Relaxed structures: F-43m AlAs(110) on P43212 Cu2S(101)

2 cells of AlAs(110) on 1 of Cu2S(101), with [1-10] along [010]; the film is strained by +4.1% and −1.0% in the plane and −1.3% along its normal. The learned potential PET-MAD placed the film on the substrate, for up to three pairs of terminations. DFT then relaxed up to 6 Å on each side of the interface, with the rest of the substrate held and the rest of the film rigid, and the same atoms of each slab alone.

The interface (18 Al, 18 As, 48 Cu and 24 S atoms), relaxed in r2SCAN+rVV10:
108
Lattice="3.9683 0 0 0 11.8035 0 0 0 53.76" pbc="T T F"
S 2.312 8.39 7.253
Cu 0.335 9.281 7.642
S 0.281 11.798 8.241
Cu 2.308 10.469 8.428
Cu 2.368 1.155 8.553
Cu 3.381 7.188 8.695
S 1.907 3.257 9.026
Cu 3.878 4.151 9.519
Cu 1.49 8.325 9.79
Cu 0.446 1.541 10.091
Cu 0.301 10.56 10.18
S 0.519 6.276 10.296
Cu 2.539 5.673 11.149
Cu 2.267 3.015 11.249
S 2.293 9.864 11.247
Cu 3.635 7.995 11.65
Cu 1.633 0.177 11.948
S 3.648 1.327 12.193
S 1.974 4.513 13.018
Cu 0.005 5.604 13.331
Cu 1.332 9.548 13.332
Cu 0.652 2.766 13.646
S 0.01 7.798 13.952
Cu 3.963 11.735 13.971
Cu 1.979 7.152 14.885
S 1.994 11.089 14.905
Cu 2.636 4.317 15.211
Cu 1.99 1.479 15.526
Cu 3.316 9.338 15.525
S 3.958 2.57 15.839
S 1.974 5.847 16.755
Cu 0.005 6.938 17.069
Cu 1.332 10.882 17.069
Cu 0.652 4.1 17.384
Cu 3.963 1.265 17.709
S 0.01 9.132 17.689
S 1.994 0.62 18.642
Cu 1.979 8.486 18.623
Cu 2.636 5.651 18.948
Cu 1.99 2.813 19.263
Cu 3.316 10.672 19.262
S 3.958 3.904 19.577
S 1.974 7.182 20.492
Cu 1.332 0.413 20.806
Cu 0.005 8.272 20.806
Cu 0.652 5.434 21.121
Cu 3.963 2.599 21.446
S 0.01 10.466 21.427
S 1.994 1.954 22.38
Cu 1.979 9.82 22.36
Cu 2.636 6.985 22.685
Cu 3.316 0.203 23
Cu 1.99 4.147 23
S 3.958 5.238 23.314
S 1.334 8.401 23.968
Cu 1.347 1.451 24.487
Cu 3.299 7.954 24.99
Cu 2.088 10.353 25.008
Cu 1.304 6.273 25.091
S 0.097 11.518 25.135
Cu 3.294 4.614 25.346
S 2.268 2.797 26.102
Cu 3.724 1.123 26.886
Cu 3.333 6.436 26.941
Cu 1.311 4.709 27.011
S 3.058 8.798 27.079
Cu 1.083 9.718 27.522
Cu 2.464 2.878 28.24
S 0.847 11.676 28.692
S 0.718 5.961 28.765
Cu 2.258 7.589 28.838
Cu 2.84 0.778 29.267
As 2.674 3.073 30.537
Al 0.683 4.537 30.58
Al 0.603 10.394 30.635
As 2.583 8.994 30.66
Al 2.612 1.583 32.532
As 0.644 6.034 32.54
As 0.623 0.137 32.551
Al 2.623 7.503 32.569
As 2.621 3.076 34.502
Al 0.638 4.552 34.509
As 2.631 8.983 34.543
Al 0.645 10.448 34.528
As 0.641 0.126 36.497
Al 2.624 1.599 36.497
As 0.641 6.028 36.497
Al 2.624 7.501 36.497
As 2.625 3.077 38.475
Al 0.64 4.55 38.475
As 2.625 8.979 38.475
Al 0.64 10.452 38.475
As 0.641 0.126 40.454
Al 2.624 1.599 40.453
As 0.641 6.028 40.454
Al 2.624 7.501 40.453
As 2.628 3.051 42.444
Al 0.643 4.535 42.412
As 2.628 8.953 42.444
Al 0.643 10.437 42.412
As 0.648 0.136 44.391
As 0.648 6.038 44.391
Al 2.633 1.608 44.49
Al 2.633 7.51 44.49
Al 0.645 4.114 45.874
Al 0.645 10.016 45.874
As 2.631 2.933 46.558
As 2.631 8.834 46.558

The strained slab of F-43m AlAs(110) alone (18 Al and 18 As atoms), relaxed in r2SCAN+rVV10:
36
Lattice="3.9683 0 0 0 11.8035 0 0 0 30.24" pbc="T T F"
As 2.627 2.933 7.036
As 2.626 8.834 7.036
Al 0.643 4.121 7.712
Al 0.642 10.022 7.712
Al 2.632 1.612 9.106
Al 2.633 7.514 9.106
As 0.646 0.138 9.2
As 0.648 6.04 9.201
As 2.633 3.054 11.152
Al 0.65 4.54 11.183
As 2.633 8.955 11.152
Al 0.65 10.442 11.182
As 0.647 0.126 13.143
Al 2.63 1.599 13.142
As 0.647 6.027 13.143
Al 2.63 7.501 13.142
As 2.632 3.076 15.121
Al 0.646 4.55 15.121
As 2.632 8.978 15.121
Al 0.646 10.451 15.121
As 0.647 0.126 17.099
Al 2.63 1.599 17.099
As 0.647 6.027 17.099
Al 2.63 7.501 17.099
As 2.634 3.051 19.09
Al 0.649 4.535 19.057
As 2.634 8.953 19.09
Al 0.649 10.437 19.057
As 0.654 0.136 21.037
As 0.654 6.037 21.037
Al 2.639 1.608 21.136
Al 2.639 7.51 21.136
Al 0.651 4.114 22.52
Al 0.651 10.015 22.52
As 2.637 2.932 23.204
As 2.637 8.834 23.204
